Relaxed structures from a DFT study of these cases:
- (1,3-cyclohexadiene)(p-cymene)ruthenium adsorbed on a full inhibitor layer of bis(dimethylamino)dimethylsilane (bound by SiMe2(NMe2)2 + H* → SiC4H12N* + C2H7N; 2.1 per nm²) on amorphous SiO2 with 4.1 OH per nm²
- the reaction O-H* + Ru(cymene)(chd) → O-Ru(cymene)(chd·H)* (Ru(cymene)(chd) = (1,3-cyclohexadiene)(p-cymene)ruthenium) at a full inhibitor layer of bis(dimethylamino)dimethylsilane (bound by SiMe2(NMe2)2 + H* → SiC4H12N* + C2H7N; 2.1 per nm²) on amorphous SiO2 with 4.1 OH per nm²
- the reaction O-H* + Ru(cymene)(chd) → O-Ru(chd)(cymene·H)* (Ru(cymene)(chd) = (1,3-cyclohexadiene)(p-cymene)ruthenium) at a full inhibitor layer of bis(dimethylamino)dimethylsilane (bound by SiMe2(NMe2)2 + H* → SiC4H12N* + C2H7N; 2.1 per nm²) on amorphous SiO2 with 4.1 OH per nm²
- the reaction [C4H12NSi]* + Ru(cymene)(chd) → [C4H12NSi]Ru(cymene)* + chd (Ru(cymene)(chd) = (1,3-cyclohexadiene)(p-cymene)ruthenium) at a full inhibitor layer of bis(dimethylamino)dimethylsilane (bound by SiMe2(NMe2)2 + H* → SiC4H12N* + C2H7N; 2.1 per nm²) on amorphous SiO2 with 4.1 OH per nm²
- (1,3-cyclohexadiene)(p-cymene)ruthenium adsorbed on a full inhibitor layer of bis(dimethylamino)dimethylsilane (bound by SiMe2(NMe2)2 + H* → SiC4H12N* + C2H7N; 2.1 per nm²), less one molecule per cell, on amorphous SiO2 with 4.1 OH per nm²
- the reaction O-H* + Ru(cymene)(chd) → O-Ru(cymene)(chd·H)* (Ru(cymene)(chd) = (1,3-cyclohexadiene)(p-cymene)ruthenium) at a full inhibitor layer of bis(dimethylamino)dimethylsilane (bound by SiMe2(NMe2)2 + H* → SiC4H12N* + C2H7N; 2.1 per nm²), less one molecule per cell, on amorphous SiO2 with 4.1 OH per nm²
- the reaction O-H* + Ru(cymene)(chd) → O-Ru(chd)(cymene·H)* (Ru(cymene)(chd) = (1,3-cyclohexadiene)(p-cymene)ruthenium) at a full inhibitor layer of bis(dimethylamino)dimethylsilane (bound by SiMe2(NMe2)2 + H* → SiC4H12N* + C2H7N; 2.1 per nm²), less one molecule per cell, on amorphous SiO2 with 4.1 OH per nm²
- the reaction [C4H12NSi]* + Ru(cymene)(chd) → [C4H12NSi]Ru(cymene)* + chd (Ru(cymene)(chd) = (1,3-cyclohexadiene)(p-cymene)ruthenium) at a full inhibitor layer of bis(dimethylamino)dimethylsilane (bound by SiMe2(NMe2)2 + H* → SiC4H12N* + C2H7N; 2.1 per nm²), less one molecule per cell, on amorphous SiO2 with 4.1 OH per nm²

They can include metastable forms and reference structures, such as a clean host or a free molecule. Learned potentials proposed many of the starting structures, and made any amorphous part.

A slab (C28H67N3O60RuSi32), relaxed in r2SCAN+rVV10 with the first 34 atoms held:
191
Lattice="12.0481 0 0 -0.1842 12.0409 0 0 0 32.5" pbc="T T F"
H 6.495 8.504 6
H 1.397 2.37 6.221
H 5.891 4.253 6.189
H 11.44 11.547 6.236
O 0.269 11.591 6.618
O 0.771 2.226 6.933
O 8.161 3.645 7.092
H 10.633 4.226 7.212
Si 6.606 3.958 7.436
Si 6.571 8.685 7.449
Si 0.771 0.764 7.654
O 7.192 10.182 7.744
H 2.94 4.14 7.884
Si 9.444 3.98 8.027
O 5.941 2.668 8.148
O 7.549 7.546 8.092
O 5.076 8.57 8.086
O 2.237 0.405 8.21
O 6.488 5.182 8.481
O 9.145 0.083 8.704
O 11.695 0.874 8.784
O 9.067 5.368 8.81
O 3.884 10.753 8.875
O 9.703 2.679 8.951
Si 7.654 6.183 8.968
Si 7.948 10.878 9.001
Si 3.326 0.06 9.347
Si 10.2 1.178 9.301
Si 4.285 9.267 9.312
O 8.806 9.659 9.647
O 2.968 8.441 9.835
O 6.863 11.426 10.101
O 5.329 9.28 10.562
O 2.308 11.819 10.685
Si 2.999 4.309 9.333
O 2.979 5.902 9.5
O 4.474 1.167 9.663
Si 5.367 2.523 9.683
O 4.367 3.749 9.986
O 1.77 3.628 10.146
O 7.326 6.456 10.525
Si 2.813 7.037 10.608
O 10.353 1.11 10.901
O 6.505 2.648 10.86
Si 9.165 9.485 11.224
O 1.379 6.801 11.349
O 10.635 10.063 11.46
O 11.728 3.273 11.604
O 4.099 7.051 11.614
Si 1.294 3.338 11.669
Si 7.089 11.527 11.693
O 9.047 3.183 11.809
O 8.996 7.98 11.766
Si 4.965 8.407 11.917
O 7.989 0.874 11.991
Si 10.448 2.349 11.951
Si 7.671 7.055 11.981
Si 2.006 0.341 12.109
Si 7.613 2.44 12.051
O 8.122 10.358 12.117
O 2.01 1.968 12.185
O 0.298 11.917 12.263
O 6.395 7.938 12.516
O 1.7 4.582 12.662
Si 11.496 10.632 12.695
O 5.804 11.435 12.67
Si 1.142 6.107 12.815
O 3.982 9.313 12.828
O 0.464 9.409 13.012
O 7.983 5.91 13.058
O 2.736 11.674 13.238
H 5.084 5.326 13.325
O 10.724 1.765 13.425
O 11.71 6.053 13.501
O 7.181 2.689 13.596
O 1.914 7.181 13.787
Si 3.342 10.334 13.913
O 10.545 11.157 13.913
H 7.763 10.142 14.054
Si 1.137 8.563 14.214
H 5.234 3.891 14.329
C 4.846 4.909 14.307
Si 5.904 11.328 14.314
H 3.755 4.867 14.38
Si 10.327 0.61 14.484
H 2.414 2.624 14.645
Si 8.448 5.761 14.621
O 8.738 0.71 14.684
O 7.049 10.256 14.694
O 2.247 9.557 14.831
Si 7.497 1.757 14.941
H 0.661 2.628 14.891
O 9.163 4.356 14.943
O 9.61 6.89 14.877
H 4.062 7.733 14.865
O 4.514 10.778 14.912
O 6.222 0.741 14.984
Si 11.202 6.671 14.951
H 5.722 8.344 14.995
O -0.103 8.12 15.147
C 1.621 2.461 15.38
H 8.647 3.737 15.527
C 4.961 7.736 15.48
O 7.187 6.018 15.587
Si 5.525 5.988 15.653
H 3.806 1.061 15.781
O 11.069 0.883 15.888
N 1.711 1.104 15.904
H 11.836 10.144 16.093
H 1.738 3.228 16.163
O 11.671 5.816 16.247
O 7.705 2.586 16.27
H 8.683 9.552 16.288
H 4.238 3.572 16.405
H 4.696 8.227 16.416
C 3.011 0.861 16.506
H 7.547 11.591 16.527
Si 0.356 0.457 16.75
H 2.602 6.616 16.652
H 2.923 11.86 16.817
H 1.867 8.203 16.932
C 0.194 10.665 16.956
N 4.971 5.378 17.168
H 8.192 8.135 17.204
H 6.31 9.681 17.168
H 1.192 10.272 17.155
H 5.605 0.473 17.289
C 1.976 7.197 17.334
C 8.392 9.205 17.279
H 3.195 1.503 17.386
H 9.621 3.946 17.361
C 4.56 4 17.354
H 7.179 4.642 17.625
Si 0.374 6.323 17.638
C 7.38 11.475 17.594
H 5.35 3.343 17.745
C 7.167 9.952 17.797
H 11.608 10.395 17.804
H 9.247 9.342 17.947
H 9.556 11.897 17.868
C 6.415 0.318 17.992
H 3.706 3.957 18.044
H 1.385 4.103 18.098
H 9.594 6.319 18.106
H 4.934 7.232 18.147
C 8.757 0.019 18.289
C 9.109 3.849 18.311
H 2.53 7.274 18.271
C 5.046 6.172 18.377
C 0.335 1.127 18.491
Ru 7.914 2.104 18.498
C 7.734 4.25 18.465
N 11.358 7.369 18.524
H 0.384 2.212 18.552
C 0.739 4.798 18.637
H 11.87 4.277 18.907
H 5.989 6.058 18.927
C 10.086 6.811 18.945
H 1.239 0.737 18.974
H 11.535 0.765 19.074
H 4.233 5.894 19.059
H 10.593 2.625 19.206
H 0.808 8.668 19.222
C 6.86 9.555 19.235
C 6.277 0.8 19.276
H 9.421 7.605 19.295
H 6.739 8.471 19.304
C 9.653 3.126 19.383
C 8.655 0.383 19.638
H 5.354 1.266 19.604
H 1.25 5.08 19.563
C -0.126 8.219 19.555
H 5.945 10.02 19.609
C 7.159 3.891 19.689
H 6.082 3.971 19.785
H 10.19 6.081 19.766
H 11.225 9.035 19.789
H 7.681 9.834 19.903
C 7.402 0.791 20.179
H 9.535 0.492 20.265
H 0.065 7.679 20.5
C 9.373 3.501 20.813
C 7.954 4.054 20.967
H 10.121 4.241 21.127
H 7.984 5.127 21.195
H 9.534 2.635 21.459
C 7.179 0.978 21.643
H 6.36 1.67 21.839
H 7.44 3.586 21.806
H 6.901 0.012 22.078
H 8.072 1.324 22.163

A slab (C28H67N3O60RuSi32), relaxed in r2SCAN+rVV10 with the first 34 atoms held:
191
Lattice="12.0481 0 0 -0.1842 12.0409 0 0 0 32.5" pbc="T T F"
H 6.495 8.504 6
H 1.397 2.37 6.221
H 5.891 4.253 6.189
H 11.44 11.547 6.236
O 0.269 11.591 6.618
O 0.771 2.226 6.933
O 8.161 3.645 7.092
H 10.633 4.226 7.212
Si 6.606 3.958 7.436
Si 6.571 8.685 7.449
Si 0.771 0.764 7.654
O 7.192 10.182 7.744
H 2.94 4.14 7.884
Si 9.444 3.98 8.027
O 5.941 2.668 8.148
O 7.549 7.546 8.092
O 5.076 8.57 8.086
O 2.237 0.405 8.21
O 6.488 5.182 8.481
O 9.145 0.083 8.704
O 11.695 0.874 8.784
O 9.067 5.368 8.81
O 3.884 10.753 8.875
O 9.703 2.679 8.951
Si 7.654 6.183 8.968
Si 7.948 10.878 9.001
Si 3.326 0.06 9.347
Si 10.2 1.178 9.301
Si 4.285 9.267 9.312
O 8.806 9.659 9.647
O 2.968 8.441 9.835
O 6.863 11.426 10.101
O 5.329 9.28 10.562
O 2.308 11.819 10.685
Si 2.999 4.308 9.333
O 2.978 5.902 9.498
O 4.474 1.167 9.663
Si 5.367 2.523 9.682
O 4.367 3.749 9.986
O 1.77 3.625 10.146
O 7.326 6.457 10.524
Si 2.813 7.036 10.606
O 10.353 1.11 10.901
O 6.506 2.648 10.858
Si 9.165 9.486 11.225
O 1.379 6.801 11.347
O 10.634 10.066 11.463
O 11.73 3.271 11.606
O 4.1 7.049 11.612
Si 1.295 3.336 11.669
Si 7.088 11.526 11.693
O 9.047 3.182 11.81
O 8.997 7.981 11.765
Si 4.966 8.405 11.916
O 7.989 0.873 11.991
Si 10.448 2.348 11.952
Si 7.613 2.439 12.05
Si 7.672 7.056 11.98
Si 2.007 0.34 12.11
O 8.121 10.357 12.117
O 2.012 1.967 12.186
O 0.299 11.917 12.266
O 6.396 7.937 12.516
O 1.703 4.582 12.661
Si 11.494 10.634 12.699
O 5.804 11.432 12.67
Si 1.143 6.106 12.813
O 3.982 9.31 12.827
O 0.459 9.41 13.018
O 7.987 5.91 13.056
O 2.737 11.671 13.238
H 5.075 5.326 13.326
O 10.721 1.766 13.428
O 11.711 6.05 13.499
O 7.176 2.689 13.593
O 1.914 7.18 13.784
Si 3.343 10.331 13.913
O 10.543 11.161 13.917
H 7.768 10.147 14.058
Si 1.137 8.56 14.215
H 5.232 3.888 14.325
C 4.843 4.906 14.308
Si 5.903 11.327 14.314
H 3.753 4.863 14.387
Si 10.324 0.614 14.489
H 2.4 2.631 14.645
Si 8.449 5.76 14.619
O 8.734 0.713 14.688
O 7.052 10.258 14.696
O 2.247 9.555 14.831
Si 7.491 1.757 14.938
H 0.648 2.638 14.904
O 9.16 4.351 14.938
O 9.613 6.884 14.88
H 4.063 7.729 14.864
O 4.515 10.773 14.912
O 6.217 0.741 14.981
Si 11.206 6.665 14.952
H 5.723 8.34 14.996
O -0.1 8.113 15.15
C 1.612 2.465 15.384
H 8.638 3.736 15.522
C 4.962 7.732 15.481
O 7.188 6.016 15.584
Si 5.526 5.984 15.653
H 3.796 1.057 15.762
O 11.061 0.888 15.896
N 1.702 1.103 15.897
H 11.827 10.149 16.065
H 1.737 3.224 16.173
O 11.677 5.806 16.244
O 7.693 2.592 16.265
H 8.599 9.494 16.321
H 4.29 3.551 16.411
H 4.695 8.223 16.416
C 3.005 0.855 16.491
H 7.513 11.579 16.538
Si 0.351 0.452 16.748
H 2.615 6.599 16.654
H 2.918 11.852 16.796
H 1.88 8.187 16.924
C 0.18 10.657 16.936
H 1.173 10.257 17.142
N 4.979 5.375 17.17
H 6.24 9.701 17.205
H 5.589 0.51 17.295
H 9.629 3.933 17.32
C 1.986 7.184 17.33
H 8.094 8.112 17.283
C 8.311 9.181 17.324
H 3.195 1.493 17.373
C 4.574 3.996 17.363
H 7.202 4.666 17.627
Si 0.382 6.313 17.635
C 7.345 11.478 17.606
H 5.358 3.355 17.791
C 7.103 9.962 17.83
H 11.583 10.382 17.775
H 9.529 11.876 17.87
C 6.396 0.345 17.999
H 3.699 3.954 18.026
H 9.173 9.324 17.982
H 1.402 4.099 18.104
H 9.599 6.322 18.098
H 4.938 7.23 18.146
C 8.733 0.013 18.292
C 9.132 3.842 18.278
H 2.536 7.264 18.27
C 5.052 6.171 18.378
C 0.358 1.096 18.5
Ru 7.915 2.112 18.488
C 7.766 4.264 18.456
N 11.369 7.362 18.519
H 0.433 2.177 18.586
C 0.744 4.788 18.635
H 11.876 4.259 18.892
H 5.996 6.06 18.928
C 10.097 6.803 18.94
H 1.259 0.675 18.962
H 11.558 0.739 19.088
H 10.613 2.592 19.136
H 4.239 5.892 19.06
H 0.82 8.661 19.217
C 6.265 0.834 19.282
C 9.685 3.106 19.336
H 9.436 7.595 19.302
C 6.789 9.59 19.273
H 6.641 8.51 19.357
C 8.639 0.39 19.639
H 5.349 1.313 19.61
H 1.241 5.072 19.568
C -0.114 8.21 19.551
H 5.887 10.083 19.644
C 7.21 3.911 19.691
H 6.137 4.01 19.81
H 10.202 6.064 19.752
H 11.237 9.025 19.787
H 7.618 9.856 19.936
C 7.394 0.816 20.181
H 9.522 0.492 20.262
H 0.08 7.669 20.494
C 9.438 3.479 20.773
C 8.035 4.064 20.952
H 10.208 4.199 21.079
H 8.093 5.137 21.172
H 9.587 2.605 21.411
C 7.178 1.02 21.644
H 6.376 1.733 21.835
H 7.528 3.614 21.805
H 6.877 0.065 22.087
H 8.08 1.348 22.16

A slab (C12H45N3O60Si32), relaxed in r2SCAN+rVV10 with the first 34 atoms held:
152
Lattice="12.0481 0 0 -0.1842 12.0409 0 0 0 27.5" pbc="T T F"
H 6.495 8.504 6
H 1.397 2.37 6.221
H 5.891 4.253 6.189
H 11.44 11.547 6.235
O 0.269 11.591 6.618
O 0.771 2.226 6.933
O 8.161 3.645 7.092
H 10.633 4.226 7.212
Si 6.606 3.958 7.436
Si 6.571 8.685 7.449
Si 0.771 0.764 7.654
O 7.192 10.182 7.743
H 2.94 4.14 7.884
Si 9.444 3.98 8.027
O 5.941 2.668 8.148
O 7.549 7.546 8.092
O 5.076 8.57 8.086
O 2.237 0.405 8.21
O 6.488 5.182 8.481
O 9.145 0.083 8.704
O 11.695 0.874 8.784
O 9.067 5.368 8.81
O 3.884 10.753 8.875
O 9.703 2.679 8.951
Si 7.654 6.183 8.968
Si 7.948 10.878 9
Si 3.326 0.06 9.347
Si 10.2 1.178 9.301
Si 4.285 9.267 9.312
O 8.806 9.659 9.647
O 2.968 8.441 9.835
O 6.863 11.426 10.101
O 5.329 9.28 10.562
O 2.308 11.819 10.685
Si 3.006 4.294 9.335
O 3.01 5.89 9.469
O 4.473 1.162 9.661
Si 5.364 2.515 9.667
O 4.377 3.741 9.991
O 1.795 3.606 10.17
O 7.304 6.465 10.515
Si 2.852 7.024 10.577
O 6.535 2.627 10.798
O 10.35 1.096 10.903
Si 9.192 9.472 11.212
O 1.418 6.803 11.299
O 10.68 10.008 11.442
O 11.731 3.254 11.594
O 4.141 7.034 11.578
Si 1.296 3.316 11.689
O 9.013 7.963 11.737
Si 7.099 11.487 11.706
O 9.046 3.155 11.817
Si 4.984 8.397 11.915
O 7.972 0.852 12.018
Si 10.457 2.334 11.958
Si 7.606 2.421 12.003
Si 7.679 7.066 11.959
Si 2.005 0.299 12.131
O 8.155 10.339 12.108
O 1.984 1.932 12.229
O 0.308 11.847 12.322
O 6.413 7.942 12.526
O 1.679 4.583 12.663
Si 11.445 10.594 12.735
O 5.856 11.351 12.735
Si 1.148 6.128 12.754
O 4.002 9.253 12.868
O 8.005 5.908 13.014
O 0.34 9.371 13.208
O 11.668 6.185 13.3
O 2.733 11.61 13.259
O 10.749 1.76 13.435
O 7.051 2.71 13.499
H 4.872 5.766 13.49
O 1.915 7.159 13.771
O 10.362 11.164 13.816
Si 3.358 10.276 13.949
H 5.134 4.11 14.025
C 4.77 5.09 14.34
Si 1.133 8.502 14.321
H 7.868 10.184 14.321
Si 5.927 11.298 14.391
Si 10.276 0.612 14.465
H 3.7 5.01 14.548
Si 8.512 5.736 14.548
O 8.712 0.903 14.747
O 9.207 4.291 14.728
Si 7.379 1.823 14.85
Si 11.255 6.563 14.854
O 9.666 6.848 14.871
O 2.286 9.481 14.874
O 7.1 10.308 14.888
O 4.531 10.721 14.946
O 6.176 0.753 14.99
O -0.01 7.937 15.319
H 8.821 3.769 15.456
O 7.279 5.973 15.551
O 11.746 5.397 15.821
Si 5.673 5.74 15.813
H 5.456 8.168 15.803
O 11.085 0.679 15.85
O 7.505 2.761 16.147
H 1.697 0.677 16.177
H 4.169 3.249 16.177
H 1.69 3.304 16.188
H 10.112 9.555 16.234
H 3.93 7.443 16.306
H 6.782 3.432 16.438
C 5.014 7.369 16.406
H 0.173 2.557 16.64
H 2.613 11.4 16.607
H 8.832 10.65 16.768
C 1.73 11.958 16.927
C 0.945 3.244 16.987
N 5.67 4.459 17.03
C 9.831 10.275 17.005
N 0.602 11.052 17.072
Si 11.044 11.675 17.136
C 4.515 3.569 17.159
H 2.405 6.077 17.152
Si 0.259 4.928 17.302
H 5.275 7.575 17.447
H 10.12 3.255 17.484
H 1.801 9.394 17.509
H 9.087 4.685 17.616
H 4.803 2.674 17.72
H 3.681 4.046 17.687
H 2.174 0.428 17.868
H 1.424 2.811 17.866
C 1.576 6.114 17.862
H 1.226 7.146 17.892
C 0.931 9.919 17.918
H 0.098 9.215 17.952
H 9.75 9.738 17.954
C 9.859 4.094 18.131
H 7.012 5.543 18.24
C 6.188 4.837 18.348
N 11.027 4.896 18.446
C 10.869 0.624 18.673
H 9.833 0.972 18.679
H 11.514 1.498 18.775
H 1.969 5.854 18.848
H 9.976 6.721 18.756
H 6.563 3.953 18.871
H 9.41 3.683 19.043
H 5.41 5.3 18.968
H 1.18 10.214 18.951
C 10.686 6.045 19.261
H 11.576 6.617 19.519
H 11.011 -0.001 19.56
H 10.216 5.718 20.196

A slab (C12H45N3O60Si32), relaxed in r2SCAN+rVV10 with the first 34 atoms held:
152
Lattice="12.0481 0 0 -0.1842 12.0409 0 0 0 27.5" pbc="T T F"
H 6.495 8.504 6
H 1.397 2.37 6.221
H 5.891 4.253 6.189
H 11.44 11.547 6.235
O 0.269 11.591 6.618
O 0.771 2.226 6.933
O 8.161 3.645 7.092
H 10.633 4.226 7.212
Si 6.606 3.958 7.436
Si 6.571 8.685 7.449
Si 0.771 0.764 7.654
O 7.192 10.182 7.743
H 2.94 4.14 7.884
Si 9.444 3.98 8.027
O 5.941 2.668 8.148
O 7.549 7.546 8.092
O 5.076 8.57 8.086
O 2.237 0.405 8.21
O 6.488 5.182 8.481
O 9.145 0.083 8.704
O 11.695 0.874 8.784
O 9.067 5.368 8.81
O 3.884 10.753 8.875
O 9.703 2.679 8.951
Si 7.654 6.183 8.968
Si 7.948 10.878 9
Si 3.326 0.06 9.347
Si 10.2 1.178 9.301
Si 4.285 9.267 9.312
O 8.806 9.659 9.647
O 2.968 8.441 9.835
O 6.863 11.426 10.101
O 5.329 9.28 10.562
O 2.308 11.819 10.685
Si 3.01 4.295 9.335
O 3.016 5.892 9.474
O 4.474 1.162 9.662
Si 5.367 2.514 9.669
O 4.378 3.74 9.991
O 1.796 3.608 10.166
O 7.295 6.47 10.511
Si 2.855 7.025 10.581
O 6.537 2.631 10.803
O 10.357 1.099 10.902
Si 9.191 9.468 11.212
O 1.421 6.796 11.306
O 10.684 9.994 11.435
O 11.736 3.264 11.595
O 4.137 7.041 11.589
Si 1.302 3.316 11.686
O 9.006 7.959 11.735
Si 7.103 11.489 11.708
O 9.054 3.157 11.818
Si 4.979 8.406 11.921
O 7.977 0.854 12.01
Si 10.465 2.335 11.957
Si 7.612 2.423 12.006
Si 7.666 7.069 11.956
Si 2.006 0.3 12.13
O 8.161 10.342 12.107
O 1.984 1.931 12.223
O 0.314 11.835 12.312
O 6.41 7.955 12.526
O 1.707 4.576 12.663
Si 11.456 10.579 12.723
O 5.866 11.357 12.746
Si 1.174 6.117 12.763
O 4.001 9.264 12.878
O 7.972 5.905 13.009
O 0.357 9.351 13.184
O 11.705 6.147 13.337
O 2.738 11.622 13.26
O 10.767 1.75 13.425
O 7.071 2.708 13.51
H 4.756 5.969 13.815
O 1.942 7.157 13.771
O 10.388 11.145 13.815
Si 3.361 10.293 13.957
H 5.067 4.283 14.215
Si 1.151 8.497 14.307
H 7.875 10.181 14.346
Si 5.936 11.3 14.403
Si 10.314 0.598 14.462
Si 8.524 5.755 14.528
C 4.721 5.237 14.624
O 8.741 0.871 14.731
O 9.245 4.323 14.699
O 9.662 6.896 14.8
Si 7.422 1.811 14.851
H 3.673 5.128 14.908
Si 11.24 6.581 14.86
O 2.273 9.504 14.878
O 7.091 10.287 14.895
O 6.21 0.752 15.008
O 4.53 10.74 14.957
O 0.007 7.939 15.309
H 8.899 3.783 15.431
H 1.96 3.547 15.477
O 7.337 5.994 15.578
O 11.147 0.678 15.826
O 11.593 5.44 15.919
H 0.558 2.628 16.034
Si 5.779 5.787 16.037
O 7.598 2.746 16.143
H 5.251 8.175 16.062
C 1.344 3.317 16.352
H 10.124 9.811 16.395
H 4.252 3.33 16.458
H 6.897 3.428 16.47
H 2.451 6.387 16.527
C 5.29 7.39 16.823
H 8.727 10.789 16.818
Si 0.577 4.854 17.046
H 1.973 2.791 17.072
C 9.733 10.509 17.14
N 5.886 4.443 17.18
H 4.324 7.359 17.325
H 1.78 10.277 17.342
Si 10.794 12.023 17.341
C 4.734 3.571 17.404
C 1.854 6.162 17.414
H 0.161 9.568 17.378
H 6.048 7.696 17.548
H 9.846 5.189 17.646
H 1.373 7.091 17.733
H 5.069 2.634 17.86
C 0.835 10.248 17.899
H 9.195 1.54 17.959
N 0.247 11.567 18.025
H 3.99 4.026 18.069
H 9.641 9.968 18.085
H 2.257 0.584 18.173
H 7.427 5.402 18.246
H 2.541 5.854 18.207
H 10.766 2.232 18.327
C 10.183 1.307 18.368
N 11.662 4.514 18.433
C 6.584 4.736 18.434
C 10.311 5 18.614
C 1.306 0.453 18.71
H 0.833 1.43 18.806
H 6.973 3.811 18.869
H 1.047 9.821 18.889
H 9.704 4.251 19.139
H 5.919 5.211 19.167
H 10.274 5.93 19.203
H 10.067 1.009 19.413
H 1.292 3.842 19.504
H 1.546 0.092 19.72
C 0.283 4.224 19.684
H 11.787 3.458 20.251
H 0.373 5.115 20.325

A slab (C22H59N3O60RuSi32), relaxed in r2SCAN+rVV10 with the first 34 atoms held:
177
Lattice="12.0481 0 0 -0.1842 12.0409 0 0 0 32.5" pbc="T T F"
H 6.495 8.504 6
H 1.397 2.37 6.221
H 5.891 4.253 6.189
H 11.44 11.547 6.236
O 0.269 11.591 6.618
O 0.771 2.226 6.933
O 8.161 3.645 7.092
H 10.633 4.226 7.212
Si 6.606 3.958 7.436
Si 6.571 8.685 7.449
Si 0.771 0.764 7.654
O 7.192 10.182 7.744
H 2.94 4.14 7.884
Si 9.444 3.98 8.027
O 5.941 2.668 8.148
O 7.549 7.546 8.092
O 5.076 8.57 8.086
O 2.237 0.405 8.21
O 6.488 5.182 8.481
O 9.145 0.083 8.704
O 11.695 0.874 8.784
O 9.067 5.368 8.81
O 3.884 10.753 8.875
O 9.703 2.679 8.951
Si 7.654 6.183 8.968
Si 7.948 10.878 9.001
Si 3.326 0.06 9.347
Si 10.2 1.178 9.301
Si 4.285 9.267 9.312
O 8.806 9.659 9.647
O 2.968 8.441 9.835
O 6.863 11.426 10.101
O 5.329 9.28 10.562
O 2.308 11.819 10.685
Si 3.007 4.294 9.336
O 3.002 5.889 9.484
O 4.474 1.163 9.663
Si 5.368 2.515 9.67
O 4.378 3.742 9.991
O 1.794 3.597 10.161
O 7.296 6.468 10.512
Si 2.848 7.027 10.588
O 6.539 2.634 10.804
O 10.365 1.103 10.902
Si 9.191 9.465 11.21
O 1.416 6.804 11.32
O 10.689 9.982 11.421
O 11.741 3.269 11.611
O 4.132 7.044 11.594
Si 1.308 3.316 11.685
O 9.004 7.958 11.736
Si 7.106 11.493 11.707
O 9.06 3.157 11.825
Si 4.978 8.407 11.921
O 7.987 0.856 11.999
Si 10.471 2.334 11.964
Si 7.617 2.424 12.005
Si 7.663 7.07 11.958
Si 2.006 0.301 12.128
O 8.163 10.344 12.106
O 1.984 1.931 12.225
O 0.316 11.83 12.306
O 6.409 7.958 12.525
O 1.731 4.577 12.652
Si 11.464 10.567 12.706
O 5.868 11.372 12.745
Si 1.188 6.114 12.778
O 4.005 9.272 12.877
O 7.964 5.91 13.018
O 0.369 9.343 13.169
O 2.737 11.629 13.261
O 10.777 1.74 13.432
O 11.734 6.113 13.389
O 7.076 2.702 13.511
O 1.959 7.16 13.778
O 10.389 11.13 13.792
H 4.754 6.028 13.934
Si 3.363 10.3 13.954
H 5.058 4.331 14.293
Si 1.16 8.499 14.302
H 7.855 10.158 14.326
Si 10.312 0.575 14.449
Si 5.935 11.308 14.402
Si 8.537 5.772 14.53
O 8.741 0.851 14.714
O 9.261 4.34 14.69
C 4.733 5.28 14.729
O 9.672 6.921 14.779
Si 7.433 1.808 14.852
Si 11.244 6.593 14.892
O 2.276 9.512 14.875
O 7.077 10.274 14.881
O 6.218 0.753 15.022
H 3.693 5.177 15.042
O 4.528 10.753 14.956
H 1.929 3.814 15.169
O 0.02 7.954 15.312
H 8.921 3.794 15.423
O 7.37 6.018 15.6
O 11.125 0.616 15.835
H 0.661 2.734 15.758
O 11.544 5.497 16.013
O 7.637 2.742 16.139
C 1.429 3.448 16.069
Si 5.834 5.802 16.119
H 5.292 8.189 16.213
H 10.075 9.812 16.173
H 6.951 3.43 16.494
H 2.426 6.521 16.549
H 4.337 3.33 16.56
H 2.169 2.906 16.658
H 8.605 10.627 16.701
H 1.839 0.461 17.004
Si 0.638 4.847 16.995
C 5.362 7.386 16.953
H 1.165 10.111 17.007
C 9.633 10.393 16.987
N 5.983 4.444 17.24
Si 10.594 11.941 17.315
C 1.869 6.182 17.426
C 4.833 3.579 17.497
H 4.41 7.333 17.482
H 6.137 7.679 17.666
H 1.354 7.049 17.848
H 10.006 5.187 17.943
H 9.6 9.768 17.88
C 1.316 0.562 17.964
H 0.868 1.553 18.012
H 10.414 2.207 17.972
H 5.172 2.646 17.958
C 0.668 10.236 17.975
H -0.109 9.482 18.087
N 0.089 11.579 18.102
H 4.101 4.043 18.171
H 2.594 5.835 18.168
H 8.95 1.245 18.292
H 7.565 5.392 18.258
C 10.041 1.249 18.356
N 11.842 4.285 18.388
C 6.727 4.727 18.472
H 2.045 0.463 18.775
C 10.582 4.866 18.811
H 1.405 10.088 18.769
H 7.13 3.797 18.886
H 1.559 3.447 19.173
H 6.093 5.199 19.232
H 7.994 8.8 19.297
H 9.991 4.124 19.36
H 10.274 1.387 19.504
C 0.579 3.797 19.509
H 10.722 5.735 19.474
Ru 10.954 11.912 19.928
H 0.079 2.949 19.999
H 8.881 7.545 20.184
H 8.235 11.291 20.239
H 0.747 4.577 20.268
C 8.467 8.553 20.255
C 9.518 9.552 20.608
C 9.209 10.992 20.627
H 11.174 8.242 20.922
C 10.798 9.262 20.927
H 7.665 8.54 21
C 11.679 10.372 21.3
H 1.397 1.178 21.489
H 0.682 10.151 21.454
C 9.787 11.825 21.67
C 11.132 11.512 21.992
H 9.453 0.621 22.123
H 1.89 11.801 22.302
C 1.463 0.654 22.446
C 0.071 0.302 22.965
H 11.57 1.239 23.11
H 1.984 1.295 23.161
H 0.518 10.678 24.202
C -0.026 11.619 24.312
H 11.029 11.388 24.699
H 0.682 0.189 25.05
